Relaxed surfaces of Hg3O7Cd4ClH (P2/m)

Miller indices refer to the conventional cell with roughly a = 6.0 Å, b = 3.5 Å, c = 23.3 Å, beta = 90.2°. A slab's termination, or an adsorbate's site, needn't be the most stable one. Unless it was free, the lattice is the bulk crystal's, which may come from another functional.

A (001) slab (8 Cd, 2 Cl, 2 H, 6 Hg and 14 O atoms), relaxed in r2SCAN+rVV10 with the first 18 atoms held:
32
Lattice="3.4843 0 0 0 5.9861 0 0 0 36.1345" pbc="T T F"
Hg 1.742 3.519 12.114
Hg 0 0.544 12.189
O 1.742 4.387 13.912
O 0 1.391 13.987
Cd 1.742 0.412 15.134
Cd 0 3.415 15.1
O 1.742 2.447 16.283
O 0 5.418 16.292
Hg 0 0.345 18.067
Hg 1.742 3.338 18.067
O 0 1.258 19.842
O 1.742 4.229 19.852
Cd 1.742 0.278 21.001
Cd 0 3.261 21.034
O 0 5.285 22.147
O 1.742 2.289 22.222
Hg 0 0.146 23.945
Hg 1.742 3.158 24.021
H 1.742 4.738 7.176
Cl 0 1.641 7.486
O 1.742 4.68 8.137
Cd 0 3.682 9.133
Cd 1.742 0.66 9.21
O 1.742 2.678 10.305
O 0 5.693 10.385
O 0 0.983 25.75
O 1.742 3.998 25.829
Cd 1.742 0.03 26.924
Cd 0 2.994 27.001
O 1.742 1.996 27.998
Cl 0 5.036 28.648
H 1.742 1.938 28.958

A (11-4) slab (32 Cd, 8 Cl, 8 H, 24 Hg and 56 O atoms), relaxed in r2SCAN+rVV10 with the first 64 atoms held:
128
Lattice="6.9263 0 0 0.2133 26.4054 0 0 0 23.6423" pbc="T T F"
O 2.22 11.136 9.887
O 5.705 11.217 9.86
O 0.728 4.576 10.058
O 4.21 4.573 10.072
Cd 3.948 12.725 10.193
H 2.176 14.893 10.172
O 2.83 24.36 10.207
O 6.291 24.425 10.171
Hg 1.496 9.345 10.347
Hg 4.975 9.416 10.32
Cd 0.524 12.643 10.262
Cl 5.719 14.657 10.347
O 4.845 17.933 10.337
Cd 2.486 6.069 10.434
Cd 5.941 6.096 10.414
Hg 3.421 2.787 10.486
Hg 6.884 2.787 10.486
Cd 4.568 25.911 10.539
O 2.21 14.046 10.636
Cl 1.336 17.322 10.626
Hg 5.559 22.634 10.626
Cd 1.113 25.883 10.559
Cd 6.53 19.337 10.711
Hg 2.08 22.563 10.652
O 0.764 7.554 10.801
O 4.224 7.619 10.765
H 4.879 17.087 10.801
Cd 3.107 19.255 10.78
O 2.632 1.001 10.901
O 6.113 0.997 10.915
O 1.35 20.762 11.113
O 4.835 20.843 11.085
O 3.952 12.611 12.529
O 0.467 12.53 12.557
O 2.457 5.966 12.742
O 5.901 5.97 12.728
H 0.423 16.286 12.841
O 4.538 25.819 12.841
Cd 5.698 14.036 12.931
Cd 2.195 14.118 12.863
O 1.077 25.753 12.877
Hg 6.67 10.738 13.017
Hg 3.222 10.81 12.99
Cl 3.966 16.05 13.017
O 3.092 19.327 13.006
Cd 0.733 7.462 13.103
Cd 4.188 7.489 13.084
Cd 2.602 0.899 13.209
Cd 6.074 0.872 13.228
Hg 1.668 4.18 13.156
Hg 5.131 4.18 13.156
O 0.457 15.439 13.306
Cl 6.509 18.716 13.295
Hg 0.327 23.957 13.322
Hg 3.806 24.028 13.295
O 2.471 9.013 13.435
Cd 1.354 20.648 13.449
Cd 4.778 20.73 13.381
O 5.937 8.947 13.471
H 3.126 18.48 13.471
O 0.879 2.395 13.57
O 4.361 2.391 13.584
O 3.082 22.236 13.755
O 6.523 22.155 13.783
H 6.663 16.117 7.025
O 6.632 17.078 7.066
O 3.913 9.747 7.248
O 0.413 9.82 7.292
O 2.383 3.257 7.433
O 5.845 3.252 7.436
Cl 0.511 13.055 7.462
H 3.881 13.442 7.461
Cl 3.139 16.14 7.497
O 1.003 23.176 7.456
Hg 3.267 7.919 7.616
Hg 6.719 7.967 7.62
Cd 2.216 11.106 7.593
Cd 5.621 11.16 7.567
O 4.482 23.067 7.661
Hg 1.708 1.423 7.778
Hg 5.158 1.419 7.758
Cd 0.723 4.628 7.792
Cd 4.19 4.62 7.798
O 3.923 12.571 7.876
Hg 0.403 21.348 7.934
Cd 2.817 24.463 7.934
Cd 6.281 24.511 7.901
O 6.017 6.14 8.024
Cd 1.428 17.985 8.007
Hg 3.835 21.216 7.969
O 2.551 6.111 8.05
Cd 4.942 17.888 8.105
O 4.646 25.996 8.148
O 1.209 26.006 8.188
O 3.21 19.351 8.374
O 6.711 19.527 8.451
O 5.517 13.846 15.191
O 2.092 14.022 15.268
O 0.655 7.377 15.494
O 4.093 7.367 15.455
Cd 0.36 15.484 15.538
O 5.998 0.827 15.618
O 2.537 0.856 15.592
Cd 3.874 15.387 15.636
Cd 2.484 8.91 15.708
Cd 5.947 8.861 15.741
Hg 4.899 12.024 15.708
Hg 1.466 12.157 15.673
Cd 0.899 2.347 15.844
O 1.379 20.802 15.767
Cd 4.365 2.34 15.85
Hg 3.381 5.544 15.864
Hg 6.856 5.548 15.884
O 0.82 10.306 15.981
Cd 3.086 22.267 16.05
Hg 5.509 25.406 16.022
Hg 2.035 25.453 16.026
Cl 2.163 17.233 16.145
Cd 6.607 22.213 16.076
O 2.706 3.711 16.209
O 6.17 3.715 16.206
O 4.299 10.197 16.186
H 1.42 19.931 16.182
Cl 4.791 20.318 16.18
O 1.389 23.625 16.395
O 4.889 23.553 16.351
O 5.596 16.294 16.576
H 5.565 17.256 16.618

A (001) slab (16 Cd, 4 Cl, 4 H, 12 Hg and 28 O atoms), relaxed in r2SCAN+rVV10 with the first 34 atoms held:
64
Lattice="3.4843 0 0 0 5.9861 0 0 0 59.5427" pbc="T T F"
Hg 0 0.345 18.067
Hg 1.742 3.338 18.067
O 0 1.258 19.842
O 1.742 4.229 19.852
Cd 1.742 0.278 21.001
Cd 0 3.261 21.034
O 0 5.285 22.147
O 1.742 2.289 22.222
Hg 0 0.146 23.945
Hg 1.742 3.158 24.021
O 0 0.984 25.746
O 1.742 4.002 25.831
Cd 1.742 0.036 26.908
Cd 0 2.983 27.013
O 1.742 1.986 27.979
Cl 0 5.032 28.654
H 1.742 1.947 28.944
H 1.742 5.074 30.598
Cl 0 1.989 30.888
O 1.742 5.035 31.564
Cd 0 4.038 32.53
Cd 1.742 0.999 32.634
O 1.742 3.019 33.712
O 0 0.051 33.797
Hg 1.742 3.864 35.522
Hg 0 0.889 35.597
O 1.742 4.732 37.321
O 0 1.736 37.395
Cd 1.742 0.757 38.542
Cd 0 3.76 38.509
O 1.742 2.792 39.691
O 0 5.763 39.701
Hg 0 0.69 41.475
Hg 1.742 3.683 41.475
H 1.742 4.736 7.176
Cl 0 1.663 7.481
O 1.742 4.69 8.137
Cd 0 3.696 9.142
Cd 1.742 0.677 9.197
O 1.742 2.691 10.316
O 0 5.711 10.368
Hg 1.742 3.532 12.126
Hg 0 0.555 12.173
O 1.742 4.393 13.926
O 0 1.397 13.975
Cd 1.742 0.418 15.127
Cd 0 3.417 15.106
O 1.742 2.446 16.283
O 0 5.424 16.29
O 0 1.597 43.253
O 1.742 4.575 43.259
Cd 1.742 0.617 44.415
Cd 0 3.604 44.437
O 1.742 2.629 45.617
O 0 5.625 45.568
Hg 0 0.481 47.37
Hg 1.742 3.489 47.417
O 0 1.31 49.175
O 1.742 4.331 49.227
Cd 1.742 0.358 50.345
Cd 0 3.325 50.401
O 1.742 2.331 51.406
Cl 0 5.358 52.062
H 1.742 2.285 52.367
